Relaxed surfaces of ZnZr8N4 (I4/m)

Miller indices refer to the conventional cell with roughly a = 11.4 Å, c = 3.3 Å. A slab's termination, or an adsorbate's site, needn't be the most stable one. Unless it was free, the lattice is the bulk crystal's, which may come from another functional.

A (211) slab (16 N, 4 Zn and 32 Zr atoms), relaxed in r2SCAN:
52
Lattice="8.1673 0 0 -0.9957 9.3488 0 0 0 25.6106" pbc="T T F"
Zr 2.184 2.849 7.669
Zr 2.51 5.968 7.842
Zr 1.687 9.015 7.873
N 0.832 4.506 8.081
N 3.608 1.524 8.581
N 3.365 7.86 8.618
Zr -0.374 6.159 8.781
Zr 7.567 3.031 8.868
Zn 7.137 9.267 8.984
N 6.186 4.748 9.225
Zr 5.167 0.326 9.614
Zr 4.456 3.466 9.553
Zr 4.824 6.586 9.787
Zr 1.645 4.498 10.332
Zr 2.182 1.356 10.396
Zr 1.93 7.631 10.456
N 0.24 6.206 10.899
N 3.807 0.185 11.434
N 3.025 3.174 11.41
Zr 6.844 4.657 11.431
Zn 7.462 1.573 11.463
Zr 7.136 7.945 11.497
N 5.538 6.441 11.955
Zr 3.841 5.075 12.403
Zr 4.615 1.996 12.455
Zr 4.182 8.195 12.545
Zr 0.998 6.161 13.065
Zr 1.561 3.011 13.155
Zr 1.339 9.281 13.208
N -0.357 7.915 13.656
Zn 6.881 3.434 14.147
Zr 6.212 6.411 14.114
Zr 7.499 0.35 14.18
N 3.151 1.834 14.2
N 2.369 4.822 14.177
N 4.94 8.15 14.711
Zr 3.994 3.651 15.215
Zr 3.25 6.724 15.155
Zr 4.531 0.509 15.278
Zr 0.356 7.77 15.824
Zr 1.009 4.681 15.996
Zr 1.72 1.541 16.058
N -0.01 0.26 16.386
Zn 6.211 5.089 16.627
Zr 6.776 1.976 16.743
Zr 5.554 8.197 16.83
N 2.568 3.483 17.029
N 1.815 6.496 16.993
N 5.344 0.502 17.529
Zr 3.493 5.341 17.738
Zr 2.67 8.388 17.768
Zr 3.992 2.159 17.941

A (301) slab (20 N, 5 Zn and 40 Zr atoms), relaxed in r2SCAN:
65
Lattice="9.4016 0 0 2.5949 9.0364 0 0 0 27.2212" pbc="T T F"
N 3.581 5.342 7.905
N 4.983 1.492 8.478
Zr 6.771 2.759 8.453
Zr 9.937 3.057 8.605
Zr 8.149 5.608 8.573
Zr 3.682 3.408 8.669
N 7.097 7.509 8.676
Zr 3.254 0.248 8.822
Zr 8.925 8.764 8.795
Zr 1.952 6.071 8.866
Zr 5.169 6.193 8.911
Zn 0.063 0.145 8.957
N 8.251 3.674 9.802
N 1.967 4.105 9.963
Zr 5.091 1.562 10.859
N 3.22 0.229 11.011
Zr 8.266 1.745 10.998
Zr 6.483 4.313 11.04
Zr 7.228 7.432 11.027
Zr 1.989 2.107 11.129
N 5.296 6.183 11.185
Zr 3.971 7.981 11.231
Zr 9.637 4.735 11.276
Zn 10.363 7.769 11.286
Zr 3.425 4.858 11.476
N 6.555 2.362 12.308
N 9.64 2.791 12.464
Zr 3.35 0.256 13.298
Zr 6.546 0.423 13.458
Zr 5.446 6.167 13.454
N 4.087 7.953 13.499
Zr 0.292 0.794 13.629
Zr 4.785 3.03 13.593
Zn 8.537 6.43 13.611
N 3.585 4.907 13.722
Zr 7.933 3.401 13.763
Zr 2.225 6.693 13.767
Zr 1.727 3.568 13.923
N 4.838 1.033 14.758
N 7.923 1.462 14.913
Zr 4.246 8.003 15.745
Zn 6.711 5.091 15.935
Zr 7.436 8.126 15.945
Zr 3.701 4.88 15.99
N 2.376 6.677 16.036
Zr 3.087 1.717 16.092
Zr 6.213 2.079 16.223
N 1.857 3.596 16.21
Zr 9.845 5.428 16.194
Zr 10.591 8.547 16.181
Zr 9.387 2.262 16.362
N 5.704 8.756 17.258
N 6.227 0.15 17.419
Zn 5.014 3.68 18.264
Zr 2.503 6.667 18.31
Zr 1.823 3.576 18.4
Zr 8.149 4.096 18.426
Zr 5.72 6.79 18.355
N 9.976 5.352 18.545
Zr 1.395 0.416 18.552
Zr 4.541 0.767 18.616
Zr 8.924 7.253 18.649
N 9.495 2.332 18.743
Zr 7.707 1.065 18.768
N 4.091 7.518 19.316

A (321) slab (20 N, 5 Zn and 40 Zr atoms), relaxed in r2SCAN with the first 26 atoms held:
65
Lattice="8.1673 0 0 -1.6595 11.3582 0 0 0 26.6463" pbc="T T F"
Zr 1.236 10.798 11.211
Zr 7.543 2.946 11.422
N 6.233 4.759 11.599
Zr 4.834 6.58 11.741
N 3.692 1.453 11.802
Zr 1.99 7.824 12.043
Zn 0 0 12.187
Zr 4.518 3.535 12.332
Zr 1.674 4.778 12.634
N 2.816 9.905 12.573
N 0.275 6.599 12.776
Zr -1.035 8.412 12.952
Zr 5.271 0.56 13.163
Zr 2.232 1.73 13.483
Zr 6.879 5.235 13.694
N 5.569 7.048 13.87
Zr 4.17 8.87 14.012
N 3.028 3.743 14.073
Zr 1.326 10.113 14.315
Zn 7.503 2.29 14.459
Zr 3.854 5.824 14.603
N 3.811 0.837 14.845
Zr 1.01 7.068 14.906
N -0.389 8.889 15.047
Zr 6.468 10.702 15.224
Zr 4.608 2.85 15.435
Zr 3.188 3.442 7.612
N 4.161 5.271 8.144
Zn -0.037 6.527 8.078
Zr 2.953 0.312 8.205
N 1.557 1.97 8.2
Zr 0.287 3.668 8.55
Zr 5.116 7.084 8.646
Zr 1.731 8.62 9.151
Zr 0.148 0.662 9.324
N 6.9 2.406 9.305
Zr 5.504 4.26 9.506
N 2.655 10.582 9.478
Zr 2.586 5.597 9.664
Zr 5.176 1.287 9.984
Zn -1.068 9.043 10.01
N 3.528 7.679 10.073
Zr 2.366 2.517 10.397
N 0.939 4.299 10.558
Zr -0.394 6.129 10.701
Zr 4.231 9.641 10.781
Zr 1.623 4.003 15.866
Zr 6.239 7.545 15.972
N 4.896 9.337 16.102
Zr 3.479 11.141 16.25
Zn 6.926 4.551 16.584
N 2.31 5.968 16.58
Zr 2.328 1.021 16.654
Zr 3.196 8.069 16.908
Zr 0.335 9.413 17.128
N 3.198 3.09 17.177
Zr 7.365 1.618 17.339
N -1.061 11.256 17.339
Zr 4.132 5.028 17.5
Zr 0.708 6.564 17.961
Zr 5.549 9.941 18.092
N 5.958 0.305 18.418
Zr 4.547 1.959 18.437
N 1.655 8.361 18.493
Zr 2.669 10.163 19.045

A (510) slab (20 N, 5 Zn and 40 Zr atoms), relaxed in r2SCAN with the first 23 atoms held:
65
Lattice="3.2929 0 0 1.6464 28.8431 0 0 0 25.9685" pbc="T T F"
Zr 1.646 8.75 10.922
Zr 3.293 14.77 10.931
N 3.293 26.043 10.926
Zr 1.646 27.631 11.177
N 3.293 1.012 11.356
Zr 3.293 3.234 11.812
Zn 3.293 22.187 11.937
Zr 1.646 12.297 12.062
N 1.646 14.519 12.519
Zr 1.646 16.743 12.698
Zr 1.646 0.76 12.944
N 3.293 18.331 12.949
Zr 3.293 6.781 12.952
N 1.646 8.293 13.144
Zr 1.646 19.843 13.141
Zr 3.293 25.864 13.149
Zr 3.293 9.881 13.396
N 3.293 12.105 13.575
Zr 3.293 14.327 14.031
Zn 1.646 4.437 14.156
Zr 1.646 23.391 14.281
N 1.646 25.613 14.738
Zr 1.646 27.836 14.917
Zr 3.293 19.15 7.799
Zn 1.646 28.606 8.112
N 3.293 21.171 8.347
Zr 3.293 23.273 8.269
N 1.646 24.818 8.399
Zr 3.293 7.181 8.615
N 3.293 14.654 8.601
Zr 3.293 3.722 8.715
Zr 1.646 16.351 8.726
Zr 3.293 26.278 8.743
Zr 1.646 13.239 8.805
N 1.646 18.698 9.16
Zr 1.646 20.961 9.77
Zr 1.646 1.261 9.901
Zn 3.293 11.001 10.054
N 1.646 3.455 10.182
Zr 1.646 5.638 10.525
Zr 3.293 18.328 10.681
N 3.293 7.224 10.757
Zr 1.646 24.448 10.759
N 1.646 0.65 15.141
Zr 1.646 11.787 15.184
Zr 3.293 17.904 15.177
Zr 3.293 2.22 15.335
N 1.646 19.411 15.338
Zr 1.646 8.265 15.415
Zr 3.293 20.992 15.539
N 3.293 23.182 15.909
Zn 1.646 15.617 16.045
Zr 3.293 25.411 16.218
Zr 3.293 5.62 16.343
N 3.293 7.884 16.939
Zr 1.646 0.312 17.235
Zr 3.293 13.341 17.287
Zr 3.293 10.23 17.385
Zr 1.646 22.877 17.361
N 1.646 11.931 17.508
Zr 1.646 19.53 17.493
N 3.293 1.744 17.701
Zr 1.646 3.291 17.848
N 1.646 5.41 17.755
Zr 1.646 7.43 18.304

A (110) slab (8 N, 2 Zn and 16 Zr atoms), relaxed in r2SCAN with the first 12 atoms held:
26
Lattice="3.2929 0 0 1.6464 7.9996 0 0 0 30.7008" pbc="T T F"
N 1.646 1.297 11.73
Zr 3.293 5.613 12.452
Zr 3.293 0.298 12.882
Zr 1.646 3.048 13.113
N 3.293 4.23 14.203
Zr 1.646 5.382 15.201
Zn 1.646 0 15.5
Zr 3.293 2.618 15.798
N 1.646 3.769 16.797
Zr 3.293 4.952 17.887
Zr 1.646 7.701 18.117
Zr 1.646 2.387 18.548
Zn 3.293 0.038 7.906
Zr 1.646 2.466 7.953
N 3.293 3.722 8.601
Zr 1.646 5.015 9.643
Zr 3.293 7.74 10.2
Zr 3.293 2.482 10.575
N 1.646 6.665 11.273
N 3.293 6.646 19.249
N 3.293 1.323 19.795
Zr 1.646 5.49 20.418
Zr 1.646 0.199 20.775
Zr 3.293 3.003 21.335
N 1.646 4.293 22.428
Zr 3.293 5.547 22.956
